Relaxed structures from a DFT study of the reaction Si-O + HF → Si-F + H-O of one molecule with one Si-O bond in phosphosilicate glass with one P to eight Si (modelled as Si32P4O74)

They can include metastable forms, forms that only their symmetry keeps from distorting, and reference structures, such as a clean host or a free molecule. Many lattices were held, and may come from another functional. Learned potentials proposed many of the starting structures, and made any amorphous part.

A cell of the film after the reaction (1 F, 1 H, 74 O, 4 P and 32 Si atoms), relaxed in r2SCAN+rVV10:
112
Lattice="11.4814 -0.0971 -0.2241 -0.0976 11.6864 0.1578 -0.2229 0.1594 11.5289" pbc="T T T"
Si 5.225 1.136 -0.048
O 10.331 3.36 0.033
Si 3.426 8.373 0.144
O 7.812 3.67 0.335
Si 11.331 2.209 0.506
Si 9.228 4.441 0.521
O 5.409 5.591 0.54
O 10.601 0.738 0.695
O 2.86 9.701 0.815
O 8.464 10.907 0.819
O 2.273 0.446 1.119
O 6.669 7.789 1.137
O 0.25 8.546 1.101
O 1.445 5.028 1.292
O 4.146 7.512 1.333
P 5.581 6.877 1.448
O 5.469 1.103 1.554
P 9.525 11.56 1.774
O 9.502 4.93 2.023
Si 2.583 10.744 1.989
O 0.507 2.79 2.153
O 10.348 10.311 2.21
P 1.479 4.027 2.344
O 2.866 3.326 2.541
Si 0.088 9.332 2.474
O 9.044 0.648 2.701
O 5.656 6.322 2.891
O 1.378 10.205 2.897
O 3.892 10.903 2.891
Si 5.044 0.413 2.959
O 5.388 3.764 3.198
O -0.109 8.163 3.516
Si 9.271 4.951 3.62
Si 4.003 3.09 3.689
O 1.068 4.56 3.764
Si 6.128 5.06 3.817
O 4.294 1.522 3.883
O 7.695 4.804 3.889
O 6.176 11.408 3.875
O 10.139 3.741 4.265
O 9.746 6.331 4.298
Si 10.859 7.435 4.656
O 0.796 2.208 4.899
Si 0.22 3.725 4.897
O 3.494 3.815 5.041
O 8.087 9.998 5.102
Si 7.056 11.23 5.189
O 5.542 5.368 5.285
O 7.82 0.952 5.401
O 3.149 6.483 5.429
O 10.305 8.676 5.515
O 0.576 6.856 5.699
Si 4.024 5.163 5.803
O 10.389 0.928 5.909
O 2.063 8.907 6.034
O 1.22 11.527 6.116
Si 0.512 1.228 6.17
Si 8.9 9.081 6.165
Si 2.017 7.299 6.265
Si 8.941 1.41 6.446
O 0.437 4.322 6.386
O 8.118 7.72 6.497
O 6.133 10.885 6.511
O 3.721 10.855 6.561
O 8.763 2.981 6.717
Si 2.162 10.358 6.714
O 4.956 8.695 7.12
P 4.969 10.161 7.205
O 3.875 4.89 7.38
O 0.952 2.069 7.514
H 5.748 7.209 7.521
O 9.209 9.886 7.518
O 8.7 5.354 7.681
O 6.286 6.414 7.746
Si 7.858 6.733 7.756
O 2.175 6.849 7.828
O 8.763 0.684 7.892
Si 0.561 3.624 7.861
Si 9.045 3.836 8.066
O 1.871 10.205 8.286
O 10.624 3.645 8.415
Si 2.836 5.5 8.472
Si 9.54 11.098 8.515
O 11.122 11.462 8.477
O 1.69 4.38 8.734
O 5.02 10.705 8.664
O 8.435 7.501 9.066
O 8.148 3.286 9.305
Si 0.961 10.935 9.396
O 3.667 5.818 9.824
O 5.881 4.407 9.924
O 1.974 0.352 9.962
O 9.176 10.729 10.016
F 5.965 7.053 10.115
O 10.844 7.357 10.183
Si 5.199 10.231 10.221
Si 6.992 3.352 10.431
Si 5.157 5.734 10.419
Si 9.238 7.318 10.444
O 0.449 9.84 10.422
O 4.235 8.973 10.515
O 6.741 9.919 10.475
O 6.242 1.944 10.683
O 1.938 7.75 11.05
O 3.594 2.061 11.131
O 8.929 5.879 11.083
Si 0.453 8.393 11.119
Si 8.215 10.014 11.084
O 4.735 11.456 11.147
Si 2.128 1.357 11.209
O 0.833 2.332 11.188
O 8.837 8.565 11.41

A cell of the film with the gas or its products, at a minimum along the reaction's path (1 F, 1 H, 74 O, 4 P and 32 Si atoms), relaxed in r2SCAN+rVV10:
112
Lattice="12.0731 -0.0934 -0.0073 -0.094 11.4388 0.0469 -0.0072 0.0464 11.8446" pbc="T T T"
O 0.372 0.746 0.009
O 3.028 1.096 0.118
Si 4.098 5.992 0.175
O 5.577 1.685 0.307
O 1.343 3.136 0.344
O 9.939 11.074 0.303
Si 7.154 1.429 0.411
Si 8.584 10.213 0.379
O 7.604 4.857 0.46
O 7.344 11.258 0.514
Si 1.582 1.562 0.639
O 10.005 2.795 0.655
O 4.012 9.92 0.743
Si 1.455 4.673 0.753
P 6.966 6.129 0.765
O 3.013 5.071 0.928
O 5.439 6.054 1.119
O 8.627 9.281 1.706
O 7.702 2.189 1.772
O 7.61 6.851 2.01
O 6.071 8.899 1.999
Si 9.254 2.664 2.084
O 1.482 1.27 2.215
O 0.699 4.859 2.196
Si 4.666 9.645 2.173
O 0.777 7.423 2.377
Si 7.517 8.42 2.499
O 9.459 4.041 2.915
O 9.816 1.471 3.004
O 4.894 11.064 2.951
P 0.571 6.16 3.066
O 3.711 8.698 3.095
H 7.156 2.192 3.384
Si 1.103 0.343 3.457
O 1.821 10.405 3.5
O 11.54 11.245 3.643
O 11.225 5.901 3.709
O 7.698 8.587 4.096
Si 10.259 0.439 4.152
Si 10.31 4.616 4.161
O 1.616 5.864 4.213
F 7.291 2.253 4.325
Si 2.792 9.384 4.252
O 9.068 10.747 4.508
Si 5 11.173 4.57
O 1.556 1.277 4.695
O 11.344 3.514 4.759
O 4.736 1.27 4.947
O 6.473 10.757 5.028
O 1.986 8.307 5.148
Si 7.839 9.891 5.085
O 3.837 10.222 5.196
O 9.323 5.074 5.362
Si 2.354 6.746 5.366
O 3.986 6.681 5.357
O 10.552 1.168 5.571
Si 11.186 2.562 6.075
O 5.094 3.384 6.155
Si 1.69 1.429 6.268
P 4.657 1.906 6.373
O 6.079 5.72 6.616
Si 4.983 6.895 6.632
O 8.033 9.473 6.65
O 3.127 2.055 6.661
O 5.791 8.274 6.695
O 0.534 2.401 6.81
Si 9.064 4.407 6.824
O 1.833 6.125 6.77
O 7.64 3.66 6.896
O 1.471 11.342 6.914
O 10.21 3.301 7.117
Si 6.153 4.193 7.117
O 5.401 1.214 7.418
Si 6.863 8.997 7.683
O 9.134 5.524 7.983
O 4.041 6.859 7.957
O 3.496 10.568 8.062
Si 2.666 6.02 8.162
P 2.007 10.945 8.328
O 6.111 10.206 8.444
O 3.101 4.508 8.548
O 1.267 9.596 8.642
O 5.713 4.095 8.663
O 7.423 8.014 8.852
Si 4.714 10.504 9.175
O 1.919 0.549 9.293
O 11.402 5.627 9.312
O 1.822 6.641 9.367
Si 4.359 4.184 9.54
Si 9.799 5.465 9.457
O 4.839 0.325 10.109
O 9.53 4.033 10.136
O 4.299 9.221 10.092
Si 0.439 6.495 10.182
Si 0.606 9.443 10.164
O 11.496 10.438 10.198
O 10.467 1.52 10.282
O 4.055 2.826 10.298
O 9.221 6.737 10.283
Si 8.038 7.834 10.339
O 11.995 7.914 10.394
O 4.511 5.399 10.603
Si 9.495 2.655 10.949
O 8.456 9.287 10.919
O 7.977 2.08 11.002
Si 11.134 0.254 11.06
Si 4.344 1.477 11.116
O 1.859 9.546 11.185
O 6.952 7.235 11.431
Si 3.384 9.049 11.413
O 0.711 5.675 11.538
O 3.46 7.5 11.845

A cell of the film with the gas or its products, at a minimum along the reaction's path (1 F, 1 H, 74 O, 4 P and 32 Si atoms), relaxed in r2SCAN+rVV10:
112
Lattice="12.0731 -0.0934 -0.0073 -0.094 11.4388 0.0469 -0.0072 0.0464 11.8446" pbc="T T T"
O 0.409 0.661 0.106
O 3.053 1.078 0.093
Si 4.104 5.96 0.162
O 5.596 1.676 0.287
O 1.331 3.092 0.337
Si 7.167 1.42 0.435
Si 8.591 10.187 0.418
O 9.959 11.026 0.352
O 7.59 4.821 0.476
O 7.368 11.253 0.568
Si 1.622 1.532 0.657
Si 1.454 4.634 0.733
O 4.043 9.887 0.737
O 10.01 2.727 0.782
P 6.958 6.095 0.788
O 3.013 5.028 0.891
O 5.429 6.037 1.121
O 8.623 9.244 1.737
O 7.644 2.226 1.795
O 7.609 6.809 2.032
O 6.069 8.853 2.034
O 1.602 1.274 2.242
Si 9.189 2.643 2.18
O 0.71 4.836 2.181
Si 4.673 9.621 2.179
O 0.751 7.403 2.357
Si 7.516 8.374 2.526
H 6.547 3.294 2.636
O 4.917 11.043 2.945
O 9.42 4.02 3.006
P 0.581 6.137 3.051
O 3.688 8.703 3.095
O 9.64 1.448 3.157
F 6.14 3.88 3.258
Si 1.128 0.368 3.467
O 1.808 10.41 3.584
O 11.543 11.329 3.557
O 11.249 5.857 3.722
O 7.707 8.539 4.123
Si 10.273 0.403 4.196
Si 10.327 4.597 4.213
O 1.648 5.864 4.183
Si 2.812 9.387 4.284
O 9.163 10.643 4.568
Si 5.056 11.159 4.559
O 1.529 1.301 4.72
O 11.345 3.469 4.795
O 4.817 1.263 4.94
O 6.547 10.766 4.998
Si 7.879 9.841 5.104
O 2.022 8.295 5.175
O 3.896 10.212 5.201
O 4.017 6.664 5.34
O 9.391 5.087 5.442
Si 2.386 6.726 5.35
O 10.612 1.104 5.621
Si 11.208 2.521 6.117
O 5.094 3.371 6.161
Si 1.702 1.415 6.291
P 4.688 1.885 6.371
O 6.108 5.706 6.612
Si 5.004 6.874 6.621
O 3.158 2.007 6.654
O 1.86 6.082 6.744
O 5.81 8.254 6.702
O 8.048 9.438 6.673
O 7.646 3.615 6.82
O 0.559 2.391 6.86
Si 9.074 4.362 6.865
O 1.483 11.32 6.916
Si 6.172 4.176 7.097
O 10.208 3.24 7.151
O 5.438 1.199 7.416
Si 6.877 8.964 7.703
O 4.054 6.838 7.941
O 9.073 5.418 8.077
Si 2.687 5.985 8.14
O 3.506 10.548 8.066
P 2.017 10.926 8.332
O 6.125 10.182 8.447
O 3.143 4.479 8.523
O 5.76 4.08 8.653
O 1.273 9.581 8.651
O 7.435 7.989 8.879
Si 4.727 10.475 9.175
O 1.929 0.536 9.292
O 11.395 5.629 9.284
O 1.83 6.595 9.342
Si 4.398 4.165 9.522
Si 9.806 5.431 9.52
O 4.861 0.298 10.104
O 4.315 9.19 10.088
Si 0.45 6.465 10.162
Si 0.625 9.421 10.177
O 11.518 10.417 10.235
O 4.085 2.803 10.27
O 9.619 4.025 10.275
O 9.235 6.723 10.32
O 10.535 1.511 10.384
Si 8.044 7.812 10.37
O -0.046 7.98 10.405
O 4.538 5.377 10.589
O 8.029 2.054 11.042
O 8.449 9.271 10.95
Si 11.17 0.213 11.132
Si 4.368 1.46 11.096
Si 9.548 2.63 11.055
O 1.883 9.53 11.189
Si 3.404 9.019 11.411
O 0.705 5.626 11.51
O 6.96 7.207 11.456
O 3.458 7.466 11.832

A cell of the film with the gas or its products, at a minimum along the reaction's path (1 F, 1 H, 74 O, 4 P and 32 Si atoms), relaxed in r2SCAN+rVV10:
112
Lattice="12.0731 -0.0934 -0.0073 -0.094 11.4388 0.0469 -0.0072 0.0464 11.8446" pbc="T T T"
Si 4.082 5.934 0.11
O 5.459 1.482 0.236
O 0.298 0.658 0.308
Si 6.99 1.022 0.329
Si 8.541 10.068 0.274
O 7.586 4.928 0.363
O 9.837 11.005 0.436
O 1.216 3.106 0.46
Si 1.556 1.542 0.729
Si 1.433 4.666 0.742
P 6.934 6.17 0.738
O 4.022 9.845 0.697
O 3.021 4.968 0.845
O 9.725 2.822 0.975
O 5.404 6.063 1.065
O 8.423 9.259 1.66
O 7.425 1.067 1.895
O 7.528 6.837 2.037
O 0.718 5.007 2.18
O 5.895 8.802 2.233
Si 4.534 9.642 2.194
O 1.725 1.248 2.304
O 0.77 7.57 2.333
H 6.906 1.655 2.458
Si 9.195 3.106 2.466
F 7.662 3.499 2.646
Si 7.41 8.398 2.553
O 4.793 11.093 2.895
O 9.985 4.402 3.021
P 0.759 6.309 3.055
O 3.429 8.847 3.075
O 11.478 0.268 3.386
Si 1.009 0.496 3.525
O 9.447 1.898 3.505
O 1.486 10.457 3.821
O 2.026 6.024 3.949
O 11.644 6.058 4.067
O 7.763 8.623 4.118
Si 10.167 0.667 4.248
Si 2.647 9.495 4.344
Si 10.667 4.796 4.413
O 9.075 10.866 4.536
Si 4.98 11.214 4.503
O 1.424 1.435 4.773
O 4.813 1.345 4.854
O 6.457 10.776 4.936
O 11.554 3.579 5.014
Si 7.855 9.959 5.068
O 3.79 10.335 5.174
Si 2.541 6.781 5.288
O 4.163 6.781 5.305
O 2.036 8.32 5.273
O 9.57 5.178 5.549
O 10.666 1.171 5.712
O 5.123 3.403 6.135
Si 1.707 1.44 6.337
P 4.704 1.913 6.314
Si 11.283 2.561 6.261
O 3.183 2.026 6.627
O 1.977 5.99 6.591
Si 5.065 6.925 6.647
O 8.049 9.579 6.646
O 7.681 3.649 6.705
O 6.138 5.731 6.669
O 5.873 8.294 6.715
Si 9.113 4.377 6.892
O 1.507 11.308 6.86
O 0.6 2.367 7.047
Si 6.215 4.183 7.086
O 5.466 1.177 7.315
O 10.225 3.258 7.252
Si 6.933 9.026 7.698
O 4.04 6.876 7.911
Si 2.703 5.956 8.048
O 3.461 10.424 8.033
O 8.995 5.359 8.153
P 1.994 10.896 8.29
O 3.209 4.472 8.448
O 6.122 10.185 8.473
O 5.812 4.021 8.64
O 1.162 9.61 8.625
O 7.517 8.012 8.832
Si 4.684 10.408 9.145
O 1.946 0.537 9.223
O 1.745 6.528 9.19
O 11.336 5.518 9.329
Si 4.429 4.148 9.482
Si 9.75 5.314 9.584
O 4.705 0.274 9.999
Si 0.418 6.429 10.1
O 4.312 9.126 10.073
O 4.065 2.809 10.246
Si 0.568 9.423 10.171
Si 8.097 7.763 10.325
O 11.997 7.861 10.317
O 9.51 3.937 10.354
O 9.194 6.601 10.37
O 11.502 10.449 10.352
O 4.547 5.374 10.537
O 10.444 1.535 10.611
O 8.752 9.126 10.861
Si 4.239 1.417 11.019
O 1.862 9.503 11.14
O 7.885 2.001 11.2
Si 9.38 2.611 11.243
Si 11.091 0.205 11.281
O 6.944 7.334 11.444
Si 3.372 8.976 11.378
O 0.753 5.645 11.467
O 2.894 1.139 11.841
O 3.386 7.419 11.79
O 7.182 10.958 11.809

A cell of the film after the reaction (1 F, 1 H, 74 O, 4 P and 32 Si atoms), relaxed in r2SCAN+rVV10:
112
Lattice="11.4814 -0.0971 -0.2241 -0.0976 11.6864 0.1578 -0.2229 0.1594 11.5289" pbc="T T T"
O 10.485 3.465 -0.138
O 9.006 8.342 -0.01
Si 3.57 8.209 0.181
O 7.905 3.529 0.302
Si 11.322 2.223 0.421
Si 9.286 4.368 0.459
O 10.29 0.961 0.586
P 6.045 7.136 0.788
O 2.255 0.084 0.938
O 4.475 7.045 0.92
O 8.385 10.875 0.907
O 6.574 8.432 1.202
O 3.284 9.376 1.24
O 1.606 4.889 1.323
O 5.604 1.059 1.447
O 0.36 8.309 1.378
O 6.623 5.887 1.52
O 10.656 10.465 1.678
P 9.557 11.563 1.705
O 9.623 4.733 1.981
O 0.503 2.703 2.102
Si 2.717 10.623 2.084
P 1.528 3.883 2.367
Si 0.113 9.402 2.533
O 2.861 3.095 2.647
O 9.257 0.4 2.843
Si 5.22 0.532 2.927
O 5.167 4.362 2.971
O 1.496 10.093 2.995
O 3.843 11.238 3.04
Si 6.353 5.426 3.084
Si 9.285 4.915 3.543
Si 4.161 3.281 3.624
O 10.887 8.635 3.556
O 7.68 4.78 3.71
F 5.975 6.847 3.687
O 4.856 1.846 3.808
O 1.084 4.445 3.764
O 6.303 11.374 3.777
O 9.7 6.381 4.052
O 10.13 3.808 4.367
Si 10.694 7.488 4.659
O 0.712 2.195 5.03
Si 0.219 3.735 4.96
O 3.653 3.878 5.023
O 8.093 9.842 5.112
Si 7.037 11.069 5.162
O 0.587 6.891 5.339
O 3.155 6.514 5.398
O 7.742 0.749 5.583
O 5.614 5.449 5.677
H 5.908 6.365 5.805
Si 4.022 5.214 5.86
O 10.05 8.218 5.94
O 10.307 0.879 6.031
O 1.928 8.936 5.961
Si 1.941 7.318 6.125
Si 0.414 1.243 6.318
Si 8.672 8.943 6.333
O 5.964 10.587 6.304
O 1.129 11.545 6.311
O 0.495 4.395 6.418
Si 8.854 1.321 6.578
O 8.639 2.907 6.733
O 7.612 7.766 6.719
O 3.589 10.841 6.654
Si 2.046 10.307 6.792
O 4.647 8.567 7.147
P 4.826 10.018 7.162
O 3.657 4.839 7.379
O 8.53 5.39 7.511
O 0.793 2.141 7.648
O 8.978 9.875 7.607
O 1.961 6.855 7.694
Si 0.479 3.73 7.922
Si 7.708 6.712 7.946
Si 8.911 3.894 7.984
O 8.762 0.681 8.077
O 1.735 9.96 8.339
O 10.489 3.808 8.359
Si 2.699 5.603 8.438
O 6.208 6.297 8.383
O 5.091 10.62 8.581
Si 9.462 11.016 8.634
O 11.064 11.254 8.564
O 1.56 4.51 8.854
O 8.523 7.458 9.123
O 7.989 3.45 9.238
Si 0.932 10.779 9.473
O 3.761 6.077 9.588
Si 5.374 5.92 9.706
O 2 0.278 9.817
O 9.18 10.622 10.148
O 5.708 4.423 10.181
Si 5.198 10.196 10.151
O 10.879 7.384 10.339
Si 6.91 3.376 10.437
O 6.745 9.887 10.412
Si 9.273 7.305 10.537
O 4.193 8.973 10.463
O 6.193 1.938 10.568
O 0.565 9.841 10.724
O 6.047 6.937 10.814
O 8.899 5.865 11.124
O 4.724 11.425 11.056
Si 2.124 1.178 11.15
O 3.548 1.96 11.164
O 0.83 2.151 11.168
O 1.982 7.702 11.185
Si 8.145 9.956 11.19
Si 0.51 8.345 11.341
Si 5.002 1.252 11.406

A cell of the film with the gas or its products, at a minimum along the reaction's path (1 F, 1 H, 74 O, 4 P and 32 Si atoms), relaxed in r2SCAN+rVV10:
112
Lattice="11.4814 -0.0971 -0.2241 -0.0976 11.6864 0.1578 -0.2229 0.1594 11.5289" pbc="T T T"
Si 5.202 1.014 -0.057
O 10.37 3.507 -0.06
O 9.108 8.377 -0.053
Si 3.541 8.194 0.183
O 7.783 3.598 0.291
Si 11.239 2.259 0.458
Si 9.169 4.429 0.489
O 10.247 1 0.779
O 8.38 10.864 0.876
O 3.09 9.457 1.044
O 2.186 0.162 1.087
P 5.897 7.069 1.113
O 6.563 8.366 1.141
O 1.484 4.995 1.241
O 4.329 7.155 1.19
O 0.398 8.232 1.314
O 5.469 1.03 1.54
O 10.666 10.403 1.555
P 9.55 11.477 1.743
O 9.417 4.859 2.006
O 0.378 2.84 2.138
Si 2.608 10.574 2.088
P 1.439 3.996 2.294
O 6.354 6.168 2.287
O 2.774 3.19 2.505
Si 0.051 9.304 2.455
O 9.252 0.125 2.942
O 5.288 3.918 2.917
Si 5.05 0.435 2.99
O 1.414 9.982 2.996
O 3.815 10.989 3.044
O 10.719 8.512 3.399
Si 6.205 5.104 3.515
Si 4.009 3.169 3.569
Si 9.222 4.86 3.605
O 1.072 4.575 3.709
O 4.435 1.652 3.881
O 7.666 4.586 3.921
O 6.185 11.401 3.866
O 9.646 6.284 4.214
O 10.152 3.709 4.253
Si 10.616 7.496 4.639
O 5.495 5.717 4.838
Si 0.24 3.778 4.87
O 3.555 4.001 4.876
O 0.821 2.272 4.982
O 7.965 9.864 5.149
O 3.088 6.691 5.161
Si 7.022 11.173 5.202
O 0.557 7.032 5.334
O 7.818 0.884 5.422
Si 4.039 5.43 5.51
O 10.364 0.947 5.931
O 9.994 8.314 5.868
O 1.959 9.078 5.925
Si 1.951 7.462 6.029
Si 0.462 1.333 6.266
O 0.446 4.492 6.307
Si 8.597 8.95 6.33
O 1.199 11.655 6.304
Si 8.913 1.377 6.475
O 6.051 10.891 6.502
O 8.747 2.961 6.744
O 7.607 7.727 6.733
O 3.648 10.971 6.66
Si 2.111 10.422 6.789
O 4.767 8.71 6.998
O 3.978 5.187 7.111
P 4.881 10.153 7.184
O 0.749 2.25 7.602
O 2.098 6.956 7.58
O 8.908 9.847 7.618
O 8.232 5.316 7.712
Si 0.506 3.858 7.815
O 8.73 0.65 7.916
Si 8.946 3.918 8.028
Si 7.659 6.797 8.045
Si 2.89 5.685 8.233
O 10.546 4.062 8.31
O 1.83 10.063 8.339
O 11.055 11.178 8.435
O 1.761 4.552 8.574
Si 9.447 11.025 8.564
O 6.21 6.684 8.737
O 5.008 10.613 8.673
O 8.681 7.503 9.074
O 8.191 3.192 9.324
Si 0.883 10.755 9.451
O 3.801 5.979 9.556
H 9.367 2.091 9.678
F 10.211 1.65 9.786
O 5.848 4.315 9.812
Si 5.39 5.863 9.846
O 1.826 0.268 9.953
O 9.177 10.711 10.101
Si 5.238 10.118 10.205
Si 6.934 3.286 10.399
O 10.923 7.194 10.365
O 6.8 9.821 10.368
Si 9.32 7.292 10.527
O 4.315 8.827 10.524
O 0.48 9.705 10.596
O 6.186 1.881 10.653
O 8.783 5.895 11.102
O 2.021 7.639 11.093
Si 8.2 9.968 11.138
O 3.536 1.865 11.155
O 4.786 11.322 11.163
Si 2.057 1.192 11.25
O 0.858 2.265 11.325
O 5.86 6.378 11.337
Si 0.536 8.239 11.278

A cell of the film with the gas or its products, at a minimum along the reaction's path (1 F, 1 H, 74 O, 4 P and 32 Si atoms), relaxed in r2SCAN+rVV10:
112
Lattice="11.4814 -0.0971 -0.2241 -0.0976 11.6864 0.1578 -0.2229 0.1594 11.5289" pbc="T T T"
O 3.532 1.604 -0.009
O 7.893 3.538 -0.007
O 4.937 11.118 0.062
Si 4.955 0.951 0.44
Si 11.179 2.098 0.398
Si 9.248 4.288 0.384
Si 3.57 8.054 0.436
O 9.972 1.05 0.73
O 1.665 4.628 0.898
P 6.044 6.887 0.972
O 8.277 10.799 0.958
O 4.473 6.844 1.088
O 6.635 8.174 1.318
O 0.256 8.278 1.312
O 2.051 11.441 1.294
O 10.634 10.535 1.548
O 3.239 9.111 1.6
P 9.423 11.507 1.766
O 6.524 5.704 1.87
O 5.127 0.902 2.032
O 0.513 2.596 1.989
O 9.474 4.394 1.977
P 1.557 3.785 2.072
Si 11.349 9.239 2.227
Si 2.54 10.338 2.376
O 2.866 3.039 2.491
O 9.166 0.167 2.972
O 5.399 3.642 3.001
O 1.225 9.835 3.154
Si 6.299 4.948 3.31
O 10.392 8.593 3.314
O 1.069 4.524 3.37
Si 4.751 0.366 3.495
Si 9.289 4.735 3.533
O 3.51 10.931 3.511
Si 4.01 3.125 3.652
O 7.73 4.523 3.901
O 9.71 6.224 3.97
O 4.194 1.664 4.306
O 10.273 3.731 4.34
O 5.511 5.879 4.381
O 5.92 11.423 4.392
Si 10.502 7.515 4.508
Si 0.404 3.792 4.669
O 3.535 4.212 4.734
O 0.901 2.253 4.791
O 3.096 6.871 4.856
O 0.534 7.231 5.13
Si 4.119 5.665 5.193
O 7.964 10.063 5.362
Si 6.973 11.313 5.579
O 7.85 1.02 5.654
Si 1.967 7.579 5.79
O 9.855 8.218 5.794
O 2.116 9.187 5.767
O 10.487 1.002 5.951
O 0.912 4.573 5.985
Si 0.595 1.386 6.137
O 1.306 11.695 6.226
Si 8.637 9.049 6.419
Si 9.083 1.497 6.569
Si 2.202 10.46 6.727
O 9.029 3.079 6.832
O 4.267 5.558 6.795
O 3.742 11.031 6.797
O 7.542 7.968 6.913
O 6.176 11.008 6.999
O 8.774 5.661 7.124
O 2.165 7.03 7.32
O 1.005 2.353 7.399
O 4.847 8.829 7.424
Si 0.955 3.983 7.507
P 4.909 10.283 7.544
Si 9.46 4.335 7.728
O 9.22 9.894 7.666
Si 3.163 5.897 7.946
Si 7.838 6.746 7.914
O 8.958 0.779 8.033
O 11.049 4.373 7.959
O 1.757 9.989 8.207
O 2.233 4.593 8.264
O 6.511 6.063 8.493
Si 9.582 11.091 8.669
O 11.176 11.34 8.684
H 7.722 1.73 9.017
O 4.806 10.814 9.012
O 7.062 2.436 9.098
O 8.67 7.352 9.149
F 8.881 4.274 9.205
O 4.003 6.244 9.289
Si 1.009 10.672 9.453
Si 5.5 5.786 9.711
O 5.508 4.228 10.098
O 2.026 11.707 10.147
O 9.075 10.809 10.152
O 10.941 7.17 10.366
Si 6.59 3.087 10.489
O 6.683 9.836 10.496
Si 5.115 10.188 10.493
Si 9.339 7.259 10.595
O 0.569 9.609 10.564
O 4.187 8.899 10.764
O 6.077 6.607 11.021
O 0.591 1.696 11.198
Si 8.133 9.979 11.167
O 10.265 3.568 11.323
Si 0.536 8.191 11.329
Si 1.978 0.869 11.354
O 5.922 1.944 11.377
O 8.922 5.958 11.407
O 2.014 7.564 11.351
O 8.883 8.575 11.431

A cell of the film after the reaction (1 F, 1 H, 74 O, 4 P and 32 Si atoms), relaxed in r2SCAN+rVV10:
112
Lattice="11.4814 -0.0971 -0.2241 -0.0976 11.6864 0.1578 -0.2229 0.1594 11.5289" pbc="T T T"
O 10.375 3.339 -0.149
Si 1.927 0.503 -0.013
O 2.176 7.73 0.096
O 5.56 2.391 0.174
Si 4.757 1.054 0.444
Si 11.094 2.039 0.446
O 7.837 3.468 0.38
Si 9.196 4.317 0.402
Si 3.573 8.36 0.569
O 9.986 0.961 0.93
O 1.678 4.667 0.855
O 0.126 9.215 0.876
O 8.373 10.697 0.858
P 6.002 7.031 1.004
O 4.439 7.1 1.182
O 6.666 8.287 1.331
O 1.753 11.584 1.647
O 3.342 9.467 1.713
O 0.537 2.619 1.933
O 9.578 4.842 1.882
O 6.463 5.816 1.865
P 9.147 11.538 1.914
O 4.823 0.724 2.013
P 1.571 3.812 2.019
Si 11.262 9.309 2.212
O 2.88 3.062 2.437
O 10.301 10.605 2.404
Si 2.41 10.442 2.601
O 8.414 0.392 2.816
O 5.394 3.681 2.939
O 10.616 8 2.866
Si 6.321 4.961 3.248
O 1.154 9.667 3.245
O 1.094 4.531 3.339
Si 9.329 4.755 3.476
Si 4.627 0.383 3.566
Si 4.01 3.185 3.607
O 7.767 4.473 3.733
O 3.284 11.038 3.81
O 10.272 3.576 4.063
O 4.217 1.76 4.321
O 9.751 6.086 4.279
O 5.615 5.856 4.403
Si 10.656 7.411 4.378
O 5.835 11.433 4.379
Si 0.378 3.744 4.585
O 0.95 2.236 4.719
O 3.531 4.29 4.67
O 3.234 6.932 4.879
O 0.653 7.17 5.136
Si 4.207 5.681 5.184
O 7.947 10.033 5.163
O 10.052 8.495 5.4
Si 6.998 11.301 5.457
O 7.91 0.98 5.565
O 10.553 0.901 5.835
Si 2.064 7.573 5.808
O 2.155 9.175 5.809
O 0.721 4.512 5.966
Si 0.652 1.349 6.051
O 1.415 11.699 6.106
Si 8.787 9.101 6.179
Si 9.159 1.433 6.461
O 9.166 3.035 6.626
Si 2.342 10.514 6.649
O 3.899 11.024 6.637
O 7.874 7.895 6.737
O 4.358 5.495 6.78
O 6.311 10.98 6.938
O 1.027 2.296 7.335
O 8.8 5.515 7.284
O 2.269 6.992 7.326
O 4.968 8.82 7.356
O 9.307 9.983 7.423
Si 0.929 3.922 7.479
P 5.023 10.277 7.454
Si 9.484 4.147 7.74
Si 3.238 5.817 7.92
Si 8.06 6.819 7.911
O 9.039 0.802 7.97
O 11.061 4.235 8.068
O 2.248 4.539 8.162
O 2.012 10.216 8.191
O 6.647 6.448 8.564
Si 9.629 11.074 8.554
O -0.249 11.401 8.829
O 4.847 10.841 8.9
O 9.069 7.421 9.031
F 8.768 3.688 9.087
H 7.777 1.838 9.33
O 4.096 6.113 9.264
Si 0.96 10.473 9.356
Si 5.651 5.88 9.688
O 0.373 9.059 9.847
O 7.034 1.826 9.945
O 5.976 4.324 9.915
O 9.129 10.643 10.01
O 6.696 9.816 10.4
Si 5.177 10.341 10.42
Si 9.355 7.166 10.598
O 1.72 11.155 10.602
Si 6.544 3.097 10.812
O 4.154 9.16 10.85
O 8.698 5.76 11.001
O 10.923 6.989 10.953
O 5.965 6.708 11.065
Si 8.151 9.903 11.067
O 0.389 1.55 11.178
Si 0.45 8.328 11.284
O 3.038 1.54 11.446
O 8.766 8.446 11.392
O 5.003 11.598 11.381
